Relaxed surfaces of BaLa9Al2N8 (P4mm)

Miller indices refer to the conventional cell with roughly a = 5.2 Å, c = 14.4 Å. A slab's termination, or an adsorbate's site, needn't be the most stable one. Unless it was free, the lattice is the bulk crystal's, which may come from another functional.

A (100) slab with Ba2La8N4 beyond the crystal's formula (Al8Ba6La44N36), relaxed in PBEsol:
94
Lattice="10.547 0 0 0 14.3486 0 0 0 26.347" pbc="T T F"
Ba 0.273 0.398 7.331
Ba 5.243 14.198 7.504
La 5.419 4.04 7.937
N 7.881 4.05 8.049
La 10.355 4.144 7.961
La 2.661 6.608 8.044
La 2.843 11.389 8.036
La 7.717 11.458 8.002
Al 7.921 2.107 8.096
N 5.278 6.34 8.106
N 10.531 6.528 8.089
La 7.864 6.557 8.066
La 10.524 8.931 8.052
N 2.609 8.973 8.12
La 5.292 8.971 8.072
N 7.896 9.172 8.14
N 5.266 11.526 8.094
Al 5.377 1.952 10.409
Al 10.478 2.035 10.388
N 5.25 3.885 10.357
N 10.523 3.968 10.37
N 2.632 6.329 10.412
N 10.544 9.106 10.425
N 2.627 11.763 10.399
N 7.921 11.786 10.385
La 8.002 14.255 10.44
N 7.894 6.451 10.463
N 5.275 9.092 10.453
La 2.547 14.262 10.483
La 2.628 3.82 10.581
La 7.895 3.92 10.624
La 5.251 6.425 10.609
La 0.009 6.458 10.623
La 2.637 9.039 10.63
La 7.903 9.041 10.623
La 5.268 11.578 10.63
La 0.015 11.538 10.668
Al 2.617 1.976 13.173
Al 7.909 2.005 13.173
La 5.262 3.82 13.173
N 2.631 3.906 13.173
N 7.892 3.932 13.173
La 10.53 3.851 13.173
N 5.257 6.259 13.173
N 10.542 6.3 13.173
La 2.629 6.388 13.173
La 7.899 6.42 13.173
La 0.012 9.018 13.173
La 5.261 9.027 13.173
N 2.64 9.083 13.173
N 7.905 9.142 13.173
N 0.001 11.522 13.173
N 5.278 11.477 13.173
La 2.644 11.551 13.173
La 7.906 11.55 13.173
Ba 5.275 14.31 13.173
Ba 10.545 14.347 13.173
La 7.895 3.92 15.723
La 5.251 6.425 15.738
La 0.009 6.458 15.724
La 2.637 9.039 15.717
La 7.903 9.041 15.724
La 0.015 11.538 15.679
La 5.268 11.578 15.717
La 2.628 3.82 15.766
Al 5.377 1.952 15.938
N 2.632 6.329 15.935
N 7.894 6.451 15.884
N 5.275 9.092 15.894
N 10.544 9.106 15.922
N 2.627 11.763 15.948
La 2.547 14.262 15.864
La 8.002 14.255 15.907
Al 10.478 2.035 15.959
N 5.25 3.885 15.99
N 10.523 3.968 15.977
N 7.921 11.786 15.962
N 5.278 6.34 18.241
N 2.609 8.973 18.227
N 7.896 9.172 18.207
Al 7.921 2.107 18.251
N 7.881 4.05 18.298
N 10.531 6.528 18.258
La 2.661 6.608 18.303
La 7.864 6.557 18.281
La 10.524 8.931 18.295
La 5.292 8.971 18.275
La 2.843 11.389 18.311
N 5.266 11.526 18.253
La 7.717 11.458 18.345
La 5.419 4.04 18.41
La 10.355 4.144 18.386
Ba 5.243 14.198 18.843
Ba 0.273 0.398 19.016

A (100) slab with Ba2La8N2 beyond the crystal's formula (Al8Ba6La44N34), relaxed in PBEsol:
92
Lattice="10.547 0 0 0 14.3486 0 0 0 26.347" pbc="T T F"
Ba 0.175 0.318 7.387
Ba 5.098 0.318 7.387
La 5.441 4.108 7.961
La 10.379 4.108 7.961
La 2.637 6.594 8.048
Al 7.91 2.146 8.059
N 7.91 4.08 8.051
N 5.279 6.474 8.098
N 10.542 6.474 8.098
La 7.91 6.565 8.073
La 5.284 8.91 8.079
La 10.536 8.91 8.079
N 2.637 8.957 8.132
N 7.91 9.18 8.141
La 7.91 11.437 8.08
La 2.637 11.363 8.153
Al 5.346 2 10.401
Al 10.475 2 10.401
N 5.278 3.933 10.386
N 10.543 3.933 10.386
N 2.637 6.311 10.416
N 5.28 9.069 10.444
N 10.541 9.069 10.444
N 2.637 11.708 10.434
N 7.91 11.737 10.398
La 2.637 14.263 10.447
La 7.91 14.252 10.372
N 7.91 6.432 10.472
La 2.637 3.807 10.578
La 7.91 3.909 10.625
La 0.015 6.43 10.63
La 5.258 6.43 10.63
La 7.91 9.021 10.643
La 2.637 9.002 10.654
La 0.011 11.534 10.686
La 5.263 11.534 10.686
Al 2.637 1.963 13.173
Al 7.91 1.99 13.173
La 5.277 3.833 13.173
La 10.543 3.833 13.173
N 2.637 3.892 13.173
N 7.91 3.916 13.173
N 0.008 6.285 13.173
N 5.266 6.285 13.173
La 2.637 6.372 13.173
La 7.91 6.41 13.173
La 0.006 9.007 13.173
La 5.267 9.007 13.173
N 2.637 9.062 13.173
N 7.91 9.123 13.173
La 2.637 11.543 13.173
N 5.275 11.519 13.173
N 10.545 11.519 13.173
La 7.91 11.562 13.173
Ba 5.28 14.314 13.173
Ba 10.54 14.314 13.173
La 7.91 3.909 15.722
La 0.015 6.43 15.717
La 5.258 6.43 15.717
La 2.637 9.002 15.693
La 7.91 9.021 15.704
La 0.011 11.534 15.661
La 5.263 11.534 15.661
La 2.637 3.807 15.769
Al 5.346 2 15.946
Al 10.475 2 15.946
N 2.637 6.311 15.931
N 7.91 6.432 15.875
N 5.28 9.069 15.903
N 10.541 9.069 15.903
N 2.637 11.708 15.913
N 7.91 11.737 15.949
La 2.637 14.263 15.9
N 5.278 3.933 15.961
N 10.543 3.933 15.961
La 7.91 14.252 15.975
N 5.279 6.474 18.249
N 10.542 6.474 18.249
N 2.637 8.957 18.215
N 7.91 9.18 18.206
La 2.637 11.363 18.194
Al 7.91 2.146 18.288
N 7.91 4.08 18.296
La 2.637 6.594 18.299
La 7.91 6.565 18.274
La 5.284 8.91 18.268
La 10.536 8.91 18.268
La 7.91 11.437 18.267
La 5.441 4.108 18.386
La 10.379 4.108 18.386
Ba 0.175 0.318 18.96
Ba 5.098 0.318 18.96

A (100) slab with Al2Ba2La8N6 beyond the crystal's formula (Al10Ba6La44N38), relaxed in PBEsol:
98
Lattice="10.547 0 0 0 14.3486 0 0 0 26.347" pbc="T T F"
Ba 0 0.194 7.269
Ba 5.273 14.264 7.527
La 5.273 4.022 7.92
La 0 4.09 7.906
Al 2.614 2.171 8
Al 7.933 2.171 8
N 2.641 4.073 8.038
N 7.906 4.073 8.038
La 2.671 6.472 8.032
La 7.876 6.472 8.032
La 0 8.899 8.028
La 5.273 8.944 8.046
La 2.841 11.439 7.992
La 7.706 11.439 7.992
N 5.273 6.356 8.105
N 0 6.52 8.079
N 2.641 9.179 8.132
N 7.906 9.179 8.132
N 5.273 11.469 8.085
Al 0 2.014 10.316
N 0 3.939 10.342
Al 5.273 1.982 10.396
N 5.273 3.906 10.387
N 0 9.097 10.404
N 5.273 9.09 10.443
N 2.629 11.79 10.39
N 7.918 11.79 10.39
La 2.587 14.274 10.44
La 7.96 14.274 10.44
N 2.639 6.415 10.455
N 7.908 6.415 10.455
La 2.636 3.886 10.568
La 7.911 3.886 10.568
La 0 6.432 10.609
La 5.273 6.415 10.604
La 2.634 9.013 10.608
La 7.913 9.013 10.608
La 5.273 11.558 10.621
La 0 11.537 10.668
Ba 0 0.023 13.173
Al 2.657 2.003 13.173
Al 7.89 2.003 13.173
La 0 3.814 13.173
La 5.273 3.823 13.173
N 2.635 3.925 13.173
N 7.912 3.925 13.173
N 0 6.272 13.173
N 5.273 6.271 13.173
La 2.632 6.39 13.173
La 7.915 6.39 13.173
La 0 9.013 13.173
La 5.273 9.014 13.173
N 2.635 9.127 13.173
N 7.912 9.127 13.173
N 0 11.521 13.173
La 2.643 11.537 13.173
N 5.273 11.459 13.173
La 7.904 11.537 13.173
Ba 5.273 14.311 13.173
La 0 6.432 15.738
La 5.273 6.415 15.743
La 2.634 9.013 15.739
La 7.913 9.013 15.739
La 0 11.537 15.679
La 5.273 11.558 15.726
La 2.636 3.886 15.779
La 7.911 3.886 15.779
N 2.639 6.415 15.892
N 7.908 6.415 15.892
N 0 9.097 15.943
N 5.273 9.09 15.904
La 2.587 14.274 15.907
La 7.96 14.274 15.907
Al 0 2.014 16.031
Al 5.273 1.982 15.951
N 0 3.939 16.005
N 5.273 3.906 15.96
N 2.629 11.79 15.957
N 7.918 11.79 15.957
N 5.273 6.356 18.242
N 2.641 9.179 18.215
N 7.906 9.179 18.215
Al 2.614 2.171 18.347
Al 7.933 2.171 18.347
N 2.641 4.073 18.309
N 7.906 4.073 18.309
N 0 6.52 18.268
La 2.671 6.472 18.315
La 7.876 6.472 18.315
La 0 8.899 18.319
La 5.273 8.944 18.301
N 5.273 11.469 18.262
La 5.273 4.022 18.427
La 0 4.09 18.441
La 2.841 11.439 18.355
La 7.706 11.439 18.355
Ba 5.273 14.264 18.82
Ba 0 0.194 19.078

A (100) slab with AlBaLa4N2 beyond the crystal's formula (Al5Ba3La22N18), relaxed in PBEsol:
48
Lattice="5.2735 0 0 0 14.3486 0 0 0 26.347" pbc="T T F"
Ba 0 0.214 7.323
La 0 4.073 7.918
Al 2.637 2.21 7.958
N 2.637 4.103 8.039
La 2.637 6.482 8.042
N 0 6.491 8.09
La 0 8.879 8.059
N 2.637 9.172 8.132
La 2.637 11.413 8.102
Al 0 1.996 10.339
N 0 3.92 10.374
N 0 9.061 10.429
N 2.637 11.721 10.417
La 2.637 14.27 10.367
N 2.637 6.394 10.464
La 2.637 3.875 10.568
La 0 6.413 10.625
La 2.637 8.994 10.638
La 0 11.53 10.693
Al 2.637 1.978 13.173
La 0 3.803 13.173
N 2.637 3.899 13.173
N 0 6.261 13.173
La 2.637 6.377 13.173
La 0 8.999 13.173
N 2.637 9.092 13.173
N 0 11.519 13.173
La 2.637 11.549 13.173
Ba 0 14.322 13.173
La 0 6.413 15.722
La 2.637 8.994 15.709
La 0 11.53 15.654
La 2.637 3.875 15.779
N 2.637 6.394 15.883
N 0 9.061 15.918
N 2.637 11.721 15.929
Al 0 1.996 16.008
N 0 3.92 15.973
La 2.637 14.27 15.98
N 2.637 9.172 18.215
La 2.637 11.413 18.245
N 2.637 4.103 18.308
N 0 6.491 18.257
La 2.637 6.482 18.305
La 0 8.879 18.288
Al 2.637 2.21 18.389
La 0 4.073 18.429
Ba 0 0.214 19.024

A (100) slab with AlBaLa4N4 beyond the crystal's formula (Al5Ba3La22N20), relaxed in PBEsol:
50
Lattice="5.2735 0 0 0 14.3486 0 0 0 26.347" pbc="T T F"
Ba 0 14.154 7.506
La 0 4.032 7.903
N 2.637 4.026 8.014
La 2.637 6.461 8.011
La 0 9.046 8.013
La 2.637 11.472 8
Al 2.637 2.114 8.076
N 0 6.354 8.088
N 0 11.514 8.109
N 2.637 9.201 8.151
Al 0 2 10.373
N 0 3.925 10.361
N 2.637 6.435 10.437
N 0 9.12 10.421
N 2.637 11.851 10.424
La 2.637 14.327 10.512
La 2.637 3.891 10.567
La 0 6.426 10.569
La 2.637 8.994 10.593
La 0 11.575 10.554
Al 2.637 2.028 13.173
La 0 3.837 13.173
N 2.637 3.953 13.173
N 0 6.295 13.173
La 2.637 6.387 13.173
La 0 9.036 13.173
N 2.637 9.176 13.173
N 0 11.467 13.173
La 2.637 11.539 13.173
Ba 0 14.345 13.173
La 2.637 3.891 15.78
La 0 6.426 15.778
La 2.637 8.994 15.754
La 0 11.575 15.793
La 2.637 14.327 15.835
N 2.637 6.435 15.91
N 0 9.12 15.926
N 2.637 11.851 15.923
Al 0 2 15.974
N 0 3.925 15.986
N 2.637 9.201 18.196
N 0 11.514 18.238
Al 2.637 2.114 18.271
N 2.637 4.026 18.333
N 0 6.354 18.259
La 2.637 6.461 18.336
La 0 9.046 18.334
La 2.637 11.472 18.346
La 0 4.032 18.444
Ba 0 14.154 18.841

A (100) slab with Ba2La8 beyond the crystal's formula (Al8Ba6La44N32), relaxed in PBEsol:
90
Lattice="10.547 0 0 0 14.3486 0 0 0 26.347" pbc="T T F"
Ba 0.125 0.348 7.385
Ba 5.149 0.348 7.385
Al 7.91 2.128 7.993
La 0.028 4.097 8.042
La 5.246 4.097 8.042
N 5.278 6.443 8.111
N 10.542 6.443 8.111
La 2.637 6.619 8.065
La 7.91 6.601 8.062
La 5.277 8.911 8.086
La 10.543 8.911 8.086
N 2.637 9.02 8.135
N 7.91 9.03 8.128
La 2.637 11.386 8.141
La 7.91 11.396 8.1
Al 5.325 1.999 10.445
Al 10.495 1.999 10.445
N 5.276 3.942 10.416
N 10.544 3.942 10.416
N 2.637 6.344 10.426
N 7.91 6.404 10.425
N 5.276 9.076 10.446
N 10.544 9.076 10.446
N 2.637 11.736 10.429
N 7.91 11.722 10.388
La 7.91 14.252 10.38
La 2.637 14.289 10.458
La 2.637 3.814 10.609
La 0.012 6.451 10.643
La 5.262 6.451 10.643
La 7.91 9.025 10.647
La 7.91 3.905 10.668
La 2.637 9.019 10.657
La 0.007 11.54 10.686
La 5.267 11.54 10.686
Al 2.637 1.967 13.173
Al 7.91 1.968 13.173
La 0.007 3.842 13.173
La 5.267 3.842 13.173
N 2.637 3.905 13.173
N 7.91 3.902 13.173
N 5.276 6.295 13.173
N 10.545 6.295 13.173
La 2.637 6.387 13.173
La 7.91 6.438 13.173
La 5.275 9.017 13.173
La 10.545 9.017 13.173
N 2.637 9.076 13.173
N 7.91 9.095 13.173
N 0.002 11.525 13.173
N 5.272 11.525 13.173
La 2.637 11.55 13.173
La 7.91 11.564 13.173
Ba 5.281 14.305 13.173
Ba 10.54 14.305 13.173
La 2.637 3.814 15.738
La 7.91 3.905 15.679
La 0.012 6.451 15.704
La 5.262 6.451 15.704
La 2.637 9.019 15.69
La 7.91 9.025 15.7
La 0.007 11.54 15.661
La 5.267 11.54 15.661
Al 5.325 1.999 15.902
Al 10.495 1.999 15.902
N 5.276 3.942 15.931
N 10.544 3.942 15.931
N 2.637 6.344 15.921
N 7.91 6.404 15.922
N 5.276 9.076 15.901
N 10.544 9.076 15.901
N 2.637 11.736 15.918
La 2.637 14.289 15.889
N 7.91 11.722 15.959
La 7.91 14.252 15.967
N 5.278 6.443 18.236
N 10.542 6.443 18.236
N 2.637 9.02 18.212
N 7.91 9.03 18.219
La 2.637 11.386 18.206
La 7.91 11.396 18.247
La 0.028 4.097 18.305
La 5.246 4.097 18.305
La 2.637 6.619 18.282
La 7.91 6.601 18.285
La 5.277 8.911 18.261
La 10.543 8.911 18.261
Al 7.91 2.128 18.354
Ba 0.125 0.348 18.962
Ba 5.149 0.348 18.962

A (100) slab with Ba2La8 beyond the crystal's formula (Al8Ba6La44N32), relaxed in PBEsol:
90
Lattice="10.547 0 0 0 14.3486 0 0 0 26.347" pbc="T T F"
Ba 0.118 0.274 7.449
Ba 5.078 0.293 7.393
La 10.286 3.883 8.008
La 5.428 4.065 7.987
La 2.809 6.662 8.042
Al 7.85 2.096 8.061
N 7.892 4.052 8.077
N 5.32 6.5 8.096
La 7.826 6.578 8.099
N 2.66 9.002 8.144
La 5.332 8.997 8.116
La 7.932 11.46 8.113
La 10.541 9.021 8.161
N 7.961 9.168 8.16
La 2.632 11.391 8.171
Al 5.313 1.994 10.408
N 5.266 3.935 10.391
N 10.513 3.925 10.39
N 2.647 6.344 10.392
N 7.909 11.747 10.429
La 7.894 14.246 10.415
Al 10.478 1.978 10.458
N 7.912 6.434 10.47
N 0.009 9.048 10.46
N 5.288 9.082 10.464
N 2.651 11.738 10.461
La 2.636 14.276 10.47
La 2.624 3.822 10.573
La 7.888 3.901 10.642
La 0.014 6.424 10.654
La 5.271 6.441 10.655
La 2.655 9.018 10.668
La 7.917 9.033 10.663
La 0.014 11.557 10.694
La 5.274 11.556 10.701
Al 2.62 1.977 13.173
Al 7.912 1.983 13.173
La 5.263 3.834 13.173
La 10.537 3.828 13.173
N 2.631 3.907 13.173
N 7.91 3.91 13.173
N 0.008 6.307 13.173
N 5.267 6.291 13.173
La 2.643 6.384 13.173
La 7.908 6.416 13.173
La 0.012 9.012 13.173
La 5.277 9.019 13.173
N 2.647 9.074 13.173
N 7.915 9.109 13.173
N 0.011 11.529 13.173
N 5.282 11.53 13.173
La 2.636 11.554 13.173
La 7.924 11.57 13.173
Ba 5.265 14.339 13.173
Ba 10.541 14.296 13.173
La 5.274 11.556 15.646
La 7.888 3.901 15.705
La 0.014 6.424 15.693
La 5.271 6.441 15.692
La 2.655 9.018 15.679
La 7.917 9.033 15.684
La 0.014 11.557 15.653
La 2.624 3.822 15.774
Al 5.313 1.994 15.939
Al 10.478 1.978 15.889
N 7.912 6.434 15.877
N 0.009 9.048 15.887
N 5.288 9.082 15.883
N 2.651 11.738 15.886
N 7.909 11.747 15.918
La 7.894 14.246 15.932
La 2.636 14.276 15.877
N 5.266 3.935 15.956
N 10.513 3.925 15.957
N 2.647 6.344 15.955
La 7.826 6.578 18.248
N 2.66 9.002 18.203
La 5.332 8.997 18.231
La 10.541 9.021 18.186
N 7.961 9.168 18.187
La 2.632 11.391 18.176
La 7.932 11.46 18.234
Al 7.85 2.096 18.286
La 10.286 3.883 18.339
N 7.892 4.052 18.27
N 5.32 6.5 18.251
La 2.809 6.662 18.305
La 5.428 4.065 18.36
Ba 0.118 0.274 18.898
Ba 5.078 0.293 18.954

A (100) slab with Ba3La17N10 beyond the crystal's formula (Al6Ba6La44N34), relaxed in PBEsol:
90
Lattice="10.547 0 0 0 14.3486 0 0 0 26.347" pbc="T T F"
Ba 0 0.428 7.388
Ba 5.273 14.16 7.539
La 5.273 4.044 8.017
La 2.842 11.416 8.025
La 7.705 11.416 8.025
La 0 4.18 8.067
N 5.273 6.283 8.117
N 0 6.515 8.114
La 2.665 6.626 8.069
La 7.882 6.626 8.069
La 0 8.94 8.063
N 2.618 9.032 8.126
La 5.273 8.967 8.092
N 7.929 9.032 8.126
N 5.273 11.528 8.091
N 5.273 3.882 10.361
N 0 3.986 10.416
N 2.641 6.39 10.431
N 7.906 6.39 10.431
N 0 9.126 10.426
N 2.631 11.781 10.393
N 7.916 11.781 10.393
Al 5.273 1.935 10.488
Al 0 2.037 10.451
N 5.273 9.087 10.46
La 2.549 14.262 10.469
La 7.998 14.262 10.469
La 2.633 3.865 10.62
La 7.914 3.865 10.62
La 5.273 6.443 10.628
La 2.641 9.055 10.636
La 7.906 9.055 10.636
La 5.273 11.581 10.639
La 0 6.49 10.653
La 0 11.561 10.68
Al 2.621 1.982 13.173
Al 7.926 1.982 13.173
La 5.273 3.84 13.173
La 0 3.876 13.173
N 2.642 3.911 13.173
N 7.905 3.911 13.173
N 0 6.323 13.173
N 5.273 6.265 13.173
La 2.64 6.417 13.173
La 7.907 6.417 13.173
La 0 9.035 13.173
La 5.273 9.035 13.173
N 2.643 9.103 13.173
N 7.904 9.103 13.173
N 0 11.531 13.173
N 5.273 11.493 13.173
La 2.649 11.563 13.173
La 7.898 11.563 13.173
Ba 0 14.314 13.173
Ba 5.273 14.288 13.173
La 2.633 3.865 15.727
La 7.914 3.865 15.727
La 5.273 6.443 15.719
La 0 6.49 15.694
La 2.641 9.055 15.711
La 7.906 9.055 15.711
La 0 11.561 15.667
La 5.273 11.581 15.708
Al 5.273 1.935 15.859
Al 0 2.037 15.896
N 0 3.986 15.931
N 2.641 6.39 15.916
N 7.906 6.39 15.916
N 0 9.126 15.921
N 5.273 9.087 15.887
La 2.549 14.262 15.878
La 7.998 14.262 15.878
N 5.273 3.882 15.986
N 2.631 11.781 15.954
N 7.916 11.781 15.954
N 5.273 6.283 18.23
N 0 6.515 18.233
N 2.618 9.032 18.221
N 7.929 9.032 18.221
La 5.273 4.044 18.33
La 0 4.18 18.28
La 2.665 6.626 18.278
La 7.882 6.626 18.278
La 0 8.94 18.284
La 5.273 8.967 18.255
La 2.842 11.416 18.322
La 7.705 11.416 18.322
N 5.273 11.528 18.255
Ba 5.273 14.16 18.808
Ba 0 0.428 18.959

A (100) slab with AlBaLa4 beyond the crystal's formula (Al5Ba3La22N16), relaxed in PBEsol:
46
Lattice="5.2735 0 0 0 14.3486 0 0 0 26.347" pbc="T T F"
Ba 0 0.233 7.25
Al 2.637 2.106 8.036
La 0 4.077 8.004
N 0 6.454 8.094
La 2.637 6.604 8.054
La 0 8.913 8.082
N 2.637 9.017 8.128
La 2.637 11.381 8.114
Al 0 2 10.396
N 0 3.942 10.399
N 2.637 6.401 10.422
N 2.637 11.73 10.402
La 2.637 14.296 10.392
N 0 9.076 10.451
La 0 6.451 10.632
La 2.637 9.021 10.647
La 2.637 3.9 10.675
La 0 11.534 10.675
Al 2.637 1.966 13.173
La 0 3.834 13.173
N 2.637 3.912 13.173
N 0 6.286 13.173
La 2.637 6.436 13.173
La 0 9.02 13.173
N 2.637 9.102 13.173
N 0 11.534 13.173
La 2.637 11.56 13.173
Ba 0 14.323 13.173
La 2.637 3.9 15.672
La 0 6.451 15.715
La 2.637 9.021 15.7
La 0 11.534 15.672
N 0 3.942 15.948
N 2.637 6.401 15.925
N 0 9.076 15.896
N 2.637 11.73 15.945
Al 0 2 15.951
La 2.637 14.296 15.955
N 2.637 9.017 18.219
La 2.637 11.381 18.233
Al 2.637 2.106 18.311
La 0 4.077 18.343
N 0 6.454 18.253
La 2.637 6.604 18.293
La 0 8.913 18.265
Ba 0 0.233 19.097

A (100) slab with Ba3La17N14 beyond the crystal's formula (Al6Ba6La44N38), relaxed in PBEsol:
94
Lattice="10.547 0 0 0 14.3486 0 0 0 26.347" pbc="T T F"
Ba 0.09 14.025 7.414
Ba 5.184 14.025 7.414
La 5.59 4.047 7.907
La 10.23 4.047 7.907
La 2.637 6.612 8.019
La 7.91 6.65 8.044
La 5.303 9.082 8.04
La 10.517 9.082 8.04
La 2.637 11.396 8.036
N 7.91 4.291 8.116
N 5.286 6.325 8.087
N 10.534 6.325 8.087
N 2.637 8.967 8.121
La 7.91 11.534 8.05
N 0.034 11.555 8.107
N 5.239 11.555 8.107
N 7.91 9.256 8.177
N 0.002 3.895 10.326
N 5.271 3.895 10.326
N 2.637 6.355 10.39
N 0 9.122 10.434
N 5.273 9.122 10.434
N 2.637 11.786 10.422
Al 0.027 1.973 10.478
Al 5.247 1.973 10.478
La 7.91 3.886 10.546
N 7.91 6.463 10.499
N 7.91 11.903 10.455
La 2.637 14.269 10.526
La 7.91 14.314 10.546
La 2.637 3.877 10.593
La 0.003 6.44 10.574
La 5.27 6.44 10.574
La 2.637 9.036 10.619
La 7.91 9.048 10.631
La 0.016 11.595 10.582
La 5.258 11.595 10.582
Al 2.637 1.991 13.173
Al 7.91 2.033 13.173
N 2.637 3.917 13.173
La 5.283 3.862 13.173
La 10.537 3.862 13.173
N 7.91 3.955 13.173
N 0.013 6.279 13.173
N 5.26 6.279 13.173
La 2.637 6.412 13.173
La 7.91 6.391 13.173
La 0.017 9.045 13.173
La 5.257 9.045 13.173
N 2.637 9.102 13.173
N 7.91 9.196 13.173
N 0.003 11.469 13.173
N 5.27 11.469 13.173
La 2.637 11.563 13.173
La 7.91 11.579 13.173
Ba 5.278 14.294 13.173
Ba 10.543 14.294 13.173
La 2.637 9.036 15.728
La 7.91 9.048 15.716
La 2.637 3.877 15.754
La 7.91 3.886 15.801
La 0.003 6.44 15.773
La 5.27 6.44 15.773
N 7.91 6.463 15.848
La 0.016 11.595 15.765
La 5.258 11.595 15.765
La 2.637 14.269 15.821
La 7.91 14.314 15.801
Al 0.027 1.973 15.869
Al 5.247 1.973 15.869
N 0 9.122 15.913
N 5.273 9.122 15.913
N 2.637 11.786 15.925
N 7.91 11.903 15.892
N 0.002 3.895 16.021
N 5.271 3.895 16.021
N 2.637 6.355 15.957
N 7.91 4.291 18.231
N 2.637 8.967 18.226
N 7.91 9.256 18.17
N 0.034 11.555 18.24
N 5.239 11.555 18.24
N 5.286 6.325 18.26
N 10.534 6.325 18.26
La 2.637 6.612 18.328
La 7.91 6.65 18.303
La 5.303 9.082 18.307
La 10.517 9.082 18.307
La 2.637 11.396 18.311
La 7.91 11.534 18.296
La 5.59 4.047 18.44
La 10.23 4.047 18.44
Ba 0.09 14.025 18.933
Ba 5.184 14.025 18.933

A (100) slab with AlBa2La13N8 beyond the crystal's formula (Al3Ba3La22N16), relaxed in PBEsol:
44
Lattice="5.2735 0 0 0 14.3486 0 0 0 26.347" pbc="T T F"
Ba 0 0.337 7.451
La 0 4.126 8.057
N 0 6.435 8.122
La 2.637 6.616 8.073
La 0 8.911 8.086
N 2.637 9.023 8.135
La 2.637 11.396 8.126
N 0 3.946 10.413
N 2.637 6.373 10.435
N 0 9.082 10.445
N 2.637 11.728 10.416
La 2.637 14.264 10.424
Al 0 1.999 10.463
La 2.637 3.851 10.617
La 0 6.457 10.651
La 2.637 9.026 10.654
La 0 11.552 10.685
Al 2.637 1.972 13.173
La 0 3.855 13.173
N 2.637 3.899 13.173
N 0 6.297 13.173
La 2.637 6.405 13.173
La 0 9.026 13.173
N 2.637 9.082 13.173
N 0 11.529 13.173
La 2.637 11.564 13.173
Ba 0 14.298 13.173
La 2.637 3.851 15.73
La 0 6.457 15.696
La 2.637 9.026 15.693
La 0 11.552 15.662
Al 0 1.999 15.884
N 0 3.946 15.934
N 2.637 6.373 15.912
N 0 9.082 15.902
N 2.637 11.728 15.931
La 2.637 14.264 15.923
N 0 6.435 18.225
N 2.637 9.023 18.212
La 2.637 11.396 18.221
La 0 4.126 18.29
La 2.637 6.616 18.274
La 0 8.911 18.261
Ba 0 0.337 18.896

A (100) slab with Al2Ba3La17N6 beyond the crystal's formula (Al8Ba6La44N30), relaxed in PBEsol:
88
Lattice="10.547 0 0 0 14.3486 0 0 0 26.347" pbc="T T F"
Ba 5.105 0.344 7.385
Ba 0.092 0.279 7.457
Al 7.884 2.109 7.982
La 0.029 3.777 8.131
La 5.245 4.062 8.069
N 5.299 6.47 8.107
La 7.801 6.648 8.064
La 2.77 6.663 8.07
N 2.635 9.041 8.149
La 5.285 8.995 8.118
N 7.914 9.061 8.147
La 7.914 11.433 8.124
La 0.002 9.019 8.168
La 2.622 11.41 8.161
N 5.272 3.945 10.423
N 10.531 3.905 10.425
N 2.646 6.374 10.414
N 7.911 6.417 10.412
N 7.899 11.743 10.419
La 7.891 14.258 10.399
Al 5.313 1.995 10.451
N 0.001 9.057 10.466
N 5.277 9.089 10.467
N 2.645 11.762 10.456
La 2.648 14.296 10.47
Al 10.505 1.943 10.55
La 2.639 3.826 10.617
La 0.012 6.442 10.65
La 7.904 3.903 10.668
La 5.273 6.463 10.666
La 2.647 9.032 10.674
La 7.907 9.039 10.663
La 0.006 11.559 10.691
La 5.267 11.56 10.699
Al 2.617 1.971 13.173
Al 7.938 1.97 13.173
La 5.269 3.841 13.173
La 0.007 3.852 13.173
N 2.64 3.912 13.173
N 7.916 3.906 13.173
N 0.006 6.335 13.173
N 5.275 6.302 13.173
La 2.641 6.401 13.173
La 7.913 6.44 13.173
La 0 9.011 13.173
La 5.28 9.027 13.173
N 2.645 9.083 13.173
N 7.911 9.1 13.173
N 0.003 11.524 13.173
N 5.273 11.536 13.173
La 2.632 11.561 13.173
La 7.914 11.573 13.173
Ba 5.278 14.33 13.173
Ba 10.539 14.261 13.173
La 5.267 11.56 15.648
La 2.639 3.826 15.73
La 7.904 3.903 15.679
La 0.012 6.442 15.697
La 5.273 6.463 15.681
La 2.647 9.032 15.673
La 7.907 9.039 15.684
La 0.006 11.559 15.655
Al 10.505 1.943 15.797
Al 5.313 1.995 15.896
N 5.272 3.945 15.924
N 10.531 3.905 15.922
N 2.646 6.374 15.933
N 7.911 6.417 15.935
N 0.001 9.057 15.881
N 5.277 9.089 15.88
N 7.899 11.743 15.928
N 2.645 11.762 15.891
La 2.648 14.296 15.877
La 7.891 14.258 15.948
La 0.029 3.777 18.216
N 5.299 6.47 18.24
La 0.002 9.019 18.179
N 2.635 9.041 18.198
La 5.285 8.995 18.229
N 7.914 9.061 18.2
La 2.622 11.41 18.186
La 7.914 11.433 18.223
La 5.245 4.062 18.278
La 7.801 6.648 18.283
La 2.77 6.663 18.277
Al 7.884 2.109 18.365
Ba 0.092 0.279 18.89
Ba 5.105 0.344 18.962
